Relaxed surfaces of Li2TaVO6 (R3)

Miller indices refer to the conventional cell with roughly a = 5.1 Å, c = 13.7 Å. A slab's termination, or an adsorbate's site, needn't be the most stable one. Unless it was free, the lattice is the bulk crystal's, which may come from another functional.

A (10-10) slab (16 Li, 48 O, 8 Ta and 8 V atoms), relaxed in r2SCAN+rVV10 with the first 37 atoms held:
80
Lattice="5.0208 0 0 0 13.4961 0 0 0 25.4812" pbc="T T F"
O 1.916 12.116 10.538
V 0 2.326 10.562
O 3.147 5.415 10.642
Li 0 6.05 10.562
Ta 0 9.054 10.562
Li 0 12.935 10.562
O 3.516 0.916 10.695
O 1.573 7.617 10.784
O 0.868 0.916 11.798
O 4.042 7.617 11.813
Ta 2.51 0.057 12.011
O 4.427 3.118 11.987
Li 2.51 3.937 12.011
V 2.51 6.825 12.011
Li 2.51 10.549 12.011
O 1.006 5.415 12.144
O 0.637 9.914 12.091
O 4.084 12.116 12.234
O 3.378 5.415 13.248
O 1.531 12.116 13.262
O 1.916 7.617 13.436
O 3.147 0.916 13.541
Li 0 1.551 13.461
Ta 0 4.555 13.461
Li 0 8.436 13.461
V 0 11.324 13.461
O 3.516 9.914 13.594
O 1.573 3.118 13.683
O 4.042 3.118 14.712
O 0.868 9.914 14.697
V 2.51 2.326 14.91
Li 2.51 6.05 14.91
Ta 2.51 9.054 14.91
O 4.427 12.116 14.886
Li 2.51 12.935 14.91
O 1.006 0.916 15.043
O 0.637 5.415 14.99
O 4.922 0.961 6.332
Li 0.632 2.615 6.688
O 0.387 7.461 6.71
Li 0.085 9.892 7.503
O 3.555 5.451 7.626
O 0.923 11.784 7.705
O 1.955 3.133 7.807
Ta 4.878 13.375 7.75
V 4.847 6.585 7.944
O 3.33 10.509 7.921
O 3.143 13.011 8.368
O 1.033 5.66 8.81
V 2.273 11.316 8.907
Ta 2.569 4.404 8.983
O 0.563 0.848 9.143
Li 2.413 1.463 9.085
O 4.277 7.71 9.135
O 1.085 9.791 9.167
O 4.131 3.16 9.346
Li 2.556 8.523 9.295
O 3.453 10.009 10.348
O 1.529 3.125 10.38
O 4.011 7.68 15.204
O 3.379 1.109 16.247
Li 4.887 4.119 16.212
Li 0.033 10.769 16.175
O 1.734 3.243 16.263
O 1.47 7.841 16.332
O 3.236 10.034 16.421
Ta 0.042 0.25 16.549
O 3.535 5.5 16.551
V 4.936 7.014 16.615
O 1.448 12.157 16.608
Ta 2.251 4.578 17.514
V 2.675 11.337 17.508
O 4.051 12.315 17.74
O 0.731 5.618 17.772
O 4.254 7.838 17.824
O 0.744 1.171 17.886
Li 2.487 8.626 17.984
Li 2.52 1.742 18.16
O 2.899 3.549 18.811
O 2.116 10.484 18.771

A (11-20) slab (10 Li, 30 O, 5 Ta and 5 V atoms), relaxed in r2SCAN+rVV10 with the first 16 atoms held:
50
Lattice="5.3517 0 0 0.6414 7.3102 0 0 0 28.1157" pbc="T T F"
O 5.294 1.782 12.24
O 3.882 3.972 12.471
O 2.124 6.7 12.609
O 1.158 3.959 13.135
O 4.712 6.749 13.176
O 2.634 1.669 13.52
V 2.74 0.042 14.114
Li 0.519 2.059 14.114
Ta 3.044 3.686 14.114
Li 0.955 5.788 14.114
O 2.938 5.437 14.751
O 0.886 0.317 14.981
O 4.48 3.045 15.12
O 3.514 0.304 15.645
O 1.716 3.094 15.687
O 5.631 5.324 16.03
O 4.651 3.641 7.656
O 4.695 6.932 8.205
O 2.47 1.763 8.488
Ta 3.348 3.543 8.827
O 2.754 5.42 9.047
V 2.778 0.034 9.097
Li 0.585 2.053 9.141
Li 0.816 5.863 9.064
O 0.822 0.262 9.909
O 4.449 3.01 10.195
O 1.688 3.194 10.618
O 3.465 0.256 10.652
O 5.571 5.354 10.989
Ta 0.052 0.032 11.6
Li 3.28 2.203 11.586
V 0.412 3.712 11.588
Li 3.571 5.714 11.707
Li 3.339 2.146 16.545
Ta 0.062 0.036 16.63
V 0.39 3.694 16.621
Li 3.479 5.744 16.669
O 5.234 1.787 17.265
O 3.845 3.931 17.513
O 2.103 6.801 17.692
O 1.144 3.914 18.144
O 4.767 6.705 18.2
Li 0.967 5.667 19
Li 0.513 2.173 19.051
O 2.435 1.683 19.15
Ta 3.162 3.611 19.194
V 3.567 7.149 19.362
O 2.755 5.45 19.771
O 4.655 3.234 20.064
O 4.427 7.297 20.681

A (11-20) slab (14 Li, 42 O, 7 Ta and 7 V atoms), relaxed in r2SCAN+rVV10 with the first 25 atoms held:
70
Lattice="5.3517 0 0 0.6414 7.3102 0 0 0 33.1366" pbc="T T F"
O 2.634 1.669 13.52
V 2.74 0.042 14.114
Li 0.519 2.059 14.114
Ta 3.044 3.686 14.114
Li 0.955 5.788 14.114
O 2.938 5.437 14.751
O 0.886 0.317 14.981
O 4.48 3.045 15.12
O 3.514 0.304 15.645
O 1.716 3.094 15.687
O 5.631 5.324 16.03
Ta 0.048 0.031 16.624
Li 3.31 2.133 16.624
V 0.385 3.697 16.624
Li 3.515 5.714 16.624
O 5.294 1.782 17.261
O 3.882 3.972 17.492
O 2.124 6.7 17.63
O 1.158 3.959 18.155
O 4.712 6.749 18.197
O 2.634 1.669 18.541
V 2.74 0.042 19.135
Li 0.519 2.059 19.135
Ta 3.044 3.686 19.135
Li 0.955 5.788 19.135
O 4.711 3.627 7.699
O 4.683 6.929 8.181
O 2.479 1.773 8.476
Ta 3.365 3.541 8.829
O 2.759 5.408 9.029
Li 0.809 5.84 9.032
V 2.775 0.038 9.082
Li 0.582 2.069 9.105
O 0.823 0.252 9.871
O 4.438 3.007 10.218
O 3.467 0.257 10.632
O 1.693 3.201 10.61
O 5.561 5.346 10.975
Ta 0.062 0.016 11.57
Li 3.278 2.195 11.591
V 0.419 3.703 11.583
Li 3.582 5.707 11.702
O 5.338 1.765 12.21
O 3.872 3.979 12.491
O 2.131 6.684 12.574
O 1.164 3.964 13.129
O 4.715 6.763 13.161
O 2.934 5.427 19.785
O 0.888 0.308 20.007
O 4.479 3.046 20.138
O 3.498 0.298 20.668
O 1.728 3.064 20.704
O 5.634 5.313 21.075
Li 3.341 2.14 21.563
V 0.401 3.674 21.643
Ta 0.06 0.025 21.652
Li 3.478 5.733 21.697
O 5.233 1.78 22.283
O 3.852 3.919 22.539
O 2.099 6.796 22.719
O 1.155 3.895 23.163
O 4.767 6.7 23.226
Li 0.97 5.651 24.018
Li 0.52 2.159 24.073
O 2.44 1.673 24.181
Ta 3.17 3.598 24.22
V 3.568 7.14 24.39
O 2.757 5.436 24.794
O 4.666 3.223 25.088
O 4.428 7.283 25.71

A (10-10) slab (24 Li, 72 O, 12 Ta and 12 V atoms), relaxed in r2SCAN+rVV10 with the first 40 atoms held:
120
Lattice="5.0208 0 0 0 13.4961 0 0 0 31.2787" pbc="T T F"
O 3.378 5.415 13.248
O 1.531 12.116 13.262
O 1.916 7.617 13.436
O 3.147 0.916 13.541
Li 0 1.551 13.461
Ta 0 4.555 13.461
Li 0 8.436 13.461
V 0 11.324 13.461
O 3.516 9.914 13.594
O 1.573 3.118 13.683
O 4.042 3.118 14.712
O 0.868 9.914 14.697
V 2.51 2.326 14.91
Li 2.51 6.05 14.91
Ta 2.51 9.054 14.91
O 4.427 12.116 14.886
Li 2.51 12.935 14.91
O 1.006 0.916 15.043
O 0.637 5.415 14.99
O 4.084 7.617 15.132
O 3.378 0.916 16.146
O 1.531 7.617 16.161
O 1.916 3.118 16.335
Ta 0 0.057 16.359
Li 0 3.937 16.359
V 0 6.825 16.359
O 3.147 9.914 16.439
Li 0 10.549 16.359
O 3.516 5.415 16.493
O 1.573 12.116 16.582
O 0.868 5.415 17.596
O 4.042 12.116 17.611
Li 2.51 1.551 17.809
Ta 2.51 4.555 17.809
O 4.427 7.617 17.785
Li 2.51 8.436 17.809
V 2.51 11.324 17.809
O 0.637 0.916 17.889
O 1.006 9.914 17.942
O 4.084 3.118 18.031
O 4.84 1.13 6.27
Li 0.905 2.578 6.412
O 0.395 7.173 6.645
O 0.629 11.907 7.587
Ta 4.65 0.065 7.69
O 3.356 5.549 7.658
Li 4.849 9.989 7.689
O 1.932 3.118 7.783
V 4.736 6.588 7.97
O 3.156 10.689 8.05
O 2.861 13.284 8.125
V 1.949 11.523 8.785
O 0.822 5.602 8.924
Ta 2.419 4.438 8.956
O 4.263 7.935 8.968
O 0.388 0.927 9.138
Li 2.247 1.493 9.06
O 0.961 9.981 9.226
Li 2.519 8.769 9.287
O 4.046 3.267 9.407
O 1.466 3.152 10.381
O 1.885 12.223 10.391
V 4.935 2.401 10.567
O 3.051 5.434 10.606
O 3.376 9.916 10.563
O 3.469 0.992 10.725
Li 4.913 5.974 10.728
Ta 4.949 9.07 10.657
Li 0.019 13.095 10.724
O 1.575 7.661 10.767
O 0.861 0.933 11.795
O 4.078 7.586 11.775
Ta 2.501 0.073 12.016
O 4.378 3.139 12.022
Li 2.509 3.99 11.961
V 2.484 6.801 11.951
O 0.662 9.949 12.119
Li 2.497 10.588 12.068
O 0.998 5.434 12.155
O 4.077 12.139 12.23
O 3.384 9.944 19.035
O 1.534 3.158 19.072
V 5.014 2.364 19.295
Li 0.015 6.012 19.314
Ta 0.011 9.072 19.27
O 1.89 12.127 19.258
Li 4.997 12.946 19.313
O 3.51 0.909 19.416
O 3.137 5.429 19.369
O 1.54 7.573 19.451
O 0.89 0.944 20.492
O 3.972 7.654 20.505
O 4.389 3.142 20.668
Li 2.451 3.972 20.735
V 2.475 6.748 20.654
Li 2.575 10.597 20.66
Ta 2.504 13.469 20.662
O 0.714 9.878 20.77
O 1.037 5.431 20.917
O 4.018 12.148 20.986
Li 0.025 1.742 21.976
Li 4.884 8.546 21.991
O 3.415 5.6 22.077
O 1.72 7.701 22.053
O 1.46 12.317 22.129
O 3.223 0.99 22.208
O 3.559 9.977 22.297
O 1.456 3.146 22.382
Ta 0.041 4.728 22.425
V 4.942 11.479 22.434
Ta 2.254 9.062 23.248
V 2.674 2.295 23.273
O 4.067 3.265 23.525
O 0.737 10.11 23.552
O 4.245 12.311 23.625
O 0.747 5.638 23.761
Li 2.483 13.117 23.752
Li 2.523 6.263 23.925
O 2.09 1.464 24.537
O 2.927 8.066 24.555
